Relaxed structures from a DFT study of TiCl4 adsorbed on bare ZrN(100)

They can include metastable forms and reference structures, such as a clean host or a free molecule. Learned potentials proposed many of the starting structures, and made any amorphous part.

A slab (Cl4N52TiZr52, net moment 0.9 μB), relaxed in r2SCAN+rVV10 with the first 52 atoms held:
109
Lattice="11.6696 0 0 0 11.6696 0 0 0 28" pbc="T T F"
N 0 0 5
Zr 2.244 0.449 5
N 4.488 0.898 5
Zr 6.732 1.347 5
N 8.977 1.795 5
Zr 11.221 2.244 5
N 1.795 2.693 5
Zr 4.04 3.142 5
N 6.284 3.591 5
Zr 8.528 4.04 5
N 10.772 4.488 5
Zr 1.347 4.937 5
N 3.591 5.386 5
Zr 5.835 5.835 5
N 8.079 6.284 5
Zr 10.323 6.732 5
N 0.898 7.181 5
Zr 3.142 7.63 5
N 5.386 8.079 5
Zr 7.63 8.528 5
N 9.874 8.977 5
Zr 0.449 9.425 5
N 2.693 9.874 5
Zr 4.937 10.323 5
N 7.181 10.772 5
Zr 9.425 11.221 5
Zr 0 0 7.289
N 2.244 0.449 7.289
Zr 4.488 0.898 7.289
N 6.732 1.347 7.289
Zr 8.977 1.795 7.289
N 11.221 2.244 7.289
Zr 1.795 2.693 7.289
N 4.04 3.142 7.289
Zr 6.284 3.591 7.289
N 8.528 4.04 7.289
Zr 10.772 4.488 7.289
N 1.347 4.937 7.289
Zr 3.591 5.386 7.289
N 5.835 5.835 7.289
Zr 8.079 6.284 7.289
N 10.323 6.732 7.289
Zr 0.898 7.181 7.289
N 3.142 7.63 7.289
Zr 5.386 8.079 7.289
N 7.63 8.528 7.289
Zr 9.874 8.977 7.289
N 0.449 9.425 7.289
Zr 2.693 9.874 7.289
N 4.937 10.323 7.289
Zr 7.181 10.772 7.289
N 9.425 11.221 7.289
N 0 0 9.597
Zr 2.237 0.452 9.58
N 4.489 0.899 9.625
Zr 6.729 1.367 9.574
N 8.972 1.804 9.617
Zr 11.217 2.237 9.58
N 1.804 2.698 9.616
Zr 4.05 3.164 9.565
N 6.281 3.591 9.627
Zr 8.505 4.051 9.565
N 10.771 4.489 9.625
Zr 1.367 4.939 9.575
N 3.591 5.389 9.628
N 8.078 6.281 9.628
Zr 10.303 6.729 9.575
N 0.899 7.18 9.625
Zr 3.165 7.62 9.565
N 5.389 8.078 9.628
Zr 7.62 8.505 9.565
N 9.865 8.972 9.617
Zr 0.452 9.432 9.58
N 2.698 9.865 9.617
Zr 4.939 10.303 9.575
N 7.18 10.771 9.625
Zr 9.432 11.217 9.58
Zr 5.835 5.835 9.738
Zr 0 0 11.774
Zr 4.482 0.89 11.776
Zr 8.99 1.79 11.774
Zr 1.789 2.68 11.774
N 4.024 3.119 11.833
N 8.551 4.024 11.832
Zr 10.78 4.482 11.776
Zr 0.889 7.189 11.776
N 3.119 7.646 11.833
N 7.645 8.55 11.832
Zr 9.88 8.989 11.774
Zr 2.68 9.882 11.774
Zr 7.188 10.781 11.776
N 2.243 0.452 11.916
N 6.738 1.321 11.861
N 11.217 2.244 11.916
Zr 6.291 3.544 11.907
N 1.321 4.932 11.862
Zr 3.543 5.377 11.908
Zr 8.126 6.291 11.908
N 10.349 6.738 11.862
Zr 5.379 8.126 11.908
N 0.452 9.426 11.916
N 4.932 10.349 11.861
N 9.426 11.218 11.916
N 5.834 5.835 11.998
Ti 5.835 5.834 14.011
Cl 6.307 3.478 14.499
Cl 3.479 5.362 14.501
Cl 8.192 6.307 14.499
Cl 5.365 8.19 14.499

A slab (Cl4N52TiZr52), relaxed in rev-vdW-DF2 with the first 52 atoms held:
109
Lattice="11.6754 0 0 0 11.6754 0 0 0 28.014" pbc="T T F"
N 0 0 5.003
Zr 2.245 0.449 5.003
N 4.49 0.898 5.003
Zr 6.735 1.348 5.003
N 8.982 1.796 5.003
Zr 11.227 2.245 5.003
N 1.796 2.694 5.003
Zr 4.042 3.144 5.003
N 6.287 3.593 5.003
Zr 8.532 4.042 5.003
N 10.777 4.49 5.003
Zr 1.348 4.939 5.003
N 3.593 5.389 5.003
Zr 5.838 5.838 5.003
N 8.083 6.287 5.003
Zr 10.328 6.735 5.003
N 0.898 7.185 5.003
Zr 3.144 7.634 5.003
N 5.389 8.083 5.003
Zr 7.634 8.532 5.003
N 9.879 8.982 5.003
Zr 0.449 9.43 5.003
N 2.694 9.879 5.003
Zr 4.939 10.328 5.003
N 7.185 10.777 5.003
Zr 9.43 11.227 5.003
Zr 0 0 7.293
N 2.245 0.449 7.293
Zr 4.49 0.898 7.293
N 6.735 1.348 7.293
Zr 8.982 1.796 7.293
N 11.227 2.245 7.293
Zr 1.796 2.694 7.293
N 4.042 3.144 7.293
Zr 6.287 3.593 7.293
N 8.532 4.042 7.293
Zr 10.777 4.49 7.293
N 1.348 4.939 7.293
Zr 3.593 5.389 7.293
N 5.838 5.838 7.293
Zr 8.083 6.287 7.293
N 10.328 6.735 7.293
Zr 0.898 7.185 7.293
N 3.144 7.634 7.293
Zr 5.389 8.083 7.293
N 7.634 8.532 7.293
Zr 9.879 8.982 7.293
N 0.449 9.43 7.293
Zr 2.694 9.879 7.293
N 4.939 10.328 7.293
Zr 7.185 10.777 7.293
N 9.43 11.227 7.293
N 0 0 9.604
Zr 2.242 0.453 9.58
N 4.49 0.9 9.624
Zr 6.731 1.366 9.577
N 8.978 1.802 9.619
Zr 11.222 2.242 9.58
N 1.802 2.697 9.618
Zr 4.052 3.164 9.569
N 6.285 3.594 9.628
Zr 8.51 4.053 9.569
N 10.776 4.49 9.624
Zr 1.366 4.944 9.578
N 3.594 5.391 9.629
N 8.081 6.285 9.629
Zr 10.31 6.731 9.578
N 0.9 7.184 9.624
Zr 3.165 7.624 9.569
N 5.391 8.081 9.629
Zr 7.624 8.51 9.569
N 9.873 8.978 9.619
Zr 0.453 9.432 9.58
N 2.697 9.873 9.619
Zr 4.944 10.31 9.578
N 7.184 10.776 9.624
Zr 9.432 11.222 9.58
Zr 5.838 5.838 9.732
Zr 0 0 11.778
Zr 4.484 0.893 11.777
Zr 8.993 1.79 11.776
Zr 1.789 2.683 11.776
N 4.026 3.119 11.843
N 8.556 4.026 11.842
Zr 10.783 4.484 11.777
Zr 0.892 7.193 11.777
N 3.119 7.65 11.843
N 7.649 8.556 11.842
Zr 9.885 8.992 11.776
Zr 2.683 9.886 11.776
Zr 7.192 10.784 11.777
N 2.244 0.451 11.915
N 6.741 1.321 11.867
N 11.224 2.245 11.915
Zr 6.293 3.557 11.91
N 1.321 4.934 11.868
Zr 3.555 5.381 11.911
Zr 8.119 6.293 11.911
N 10.355 6.741 11.868
Zr 5.383 8.119 11.911
N 0.451 9.43 11.915
N 4.934 10.355 11.867
N 9.43 11.225 11.915
N 5.837 5.838 11.967
Ti 5.838 5.837 13.983
Cl 6.303 3.512 14.507
Cl 3.513 5.372 14.509
Cl 8.164 6.303 14.507
Cl 5.375 8.162 14.507

A slab (Cl4N52TiZr52, net moment 0.6 μB), relaxed in vdW-DF2 with the first 52 atoms held:
109
Lattice="11.9497 0 0 0 11.9497 0 0 0 28.672" pbc="T T F"
N 0 0 5.12
Zr 2.298 0.46 5.12
N 4.596 0.92 5.12
Zr 6.894 1.379 5.12
N 9.192 1.838 5.12
Zr 11.49 2.298 5.12
N 1.838 2.758 5.12
Zr 4.137 3.217 5.12
N 6.435 3.677 5.12
Zr 8.733 4.137 5.12
N 11.03 4.596 5.12
Zr 1.379 5.056 5.12
N 3.677 5.515 5.12
Zr 5.975 5.975 5.12
N 8.273 6.435 5.12
Zr 10.571 6.894 5.12
N 0.92 7.353 5.12
Zr 3.217 7.813 5.12
N 5.515 8.273 5.12
Zr 7.813 8.733 5.12
N 10.111 9.192 5.12
Zr 0.46 9.651 5.12
N 2.758 10.111 5.12
Zr 5.056 10.571 5.12
N 7.353 11.03 5.12
Zr 9.651 11.49 5.12
Zr 0 0 7.464
N 2.298 0.46 7.464
Zr 4.596 0.92 7.464
N 6.894 1.379 7.464
Zr 9.192 1.838 7.464
N 11.49 2.298 7.464
Zr 1.838 2.758 7.464
N 4.137 3.217 7.464
Zr 6.435 3.677 7.464
N 8.733 4.137 7.464
Zr 11.03 4.596 7.464
N 1.379 5.056 7.464
Zr 3.677 5.515 7.464
N 5.975 5.975 7.464
Zr 8.273 6.435 7.464
N 10.571 6.894 7.464
Zr 0.92 7.353 7.464
N 3.217 7.813 7.464
Zr 5.515 8.273 7.464
N 7.813 8.733 7.464
Zr 10.111 9.192 7.464
N 0.46 9.651 7.464
Zr 2.758 10.111 7.464
N 5.056 10.571 7.464
Zr 7.353 11.03 7.464
N 9.651 11.49 7.464
N 0 0 9.841
Zr 2.291 0.464 9.806
Zr 6.89 1.405 9.806
Zr 11.485 2.291 9.806
Zr 4.152 3.246 9.801
Zr 8.703 4.153 9.801
Zr 1.405 5.059 9.807
Zr 10.545 6.89 9.807
Zr 3.247 7.798 9.801
Zr 7.798 8.703 9.801
Zr 0.464 9.658 9.806
Zr 5.059 10.545 9.807
Zr 9.658 11.485 9.806
N 4.596 0.92 9.868
N 9.188 1.847 9.86
N 1.847 2.762 9.859
N 6.432 3.679 9.869
N 11.03 4.596 9.868
N 3.679 5.518 9.87
N 8.27 6.432 9.87
N 0.92 7.353 9.868
N 5.518 8.27 9.87
N 10.102 9.188 9.86
N 2.762 10.102 9.86
N 7.353 11.03 9.868
Zr 5.975 5.975 10.012
Zr 0 0 12.066
Zr 4.585 0.906 12.064
N 6.901 1.35 12.134
Zr 9.213 1.832 12.063
Zr 1.831 2.737 12.063
N 4.121 3.191 12.109
N 8.759 4.121 12.108
Zr 11.045 4.585 12.064
N 1.35 5.049 12.135
N 10.6 6.901 12.135
Zr 0.904 7.367 12.064
N 3.191 7.829 12.109
N 7.828 8.758 12.108
Zr 10.118 9.212 12.063
Zr 2.737 10.119 12.063
N 5.049 10.6 12.134
Zr 7.366 11.046 12.064
N 2.297 0.461 12.184
N 11.488 2.298 12.184
Zr 6.445 3.617 12.214
Zr 3.616 5.503 12.215
Zr 8.333 6.445 12.215
Zr 5.505 8.333 12.215
N 0.461 9.652 12.184
N 9.652 11.489 12.184
N 5.974 5.975 12.309
Ti 5.975 5.974 14.357
Cl 6.459 3.572 14.864
Cl 3.573 5.49 14.866
Cl 8.378 6.459 14.864
Cl 5.493 8.376 14.864
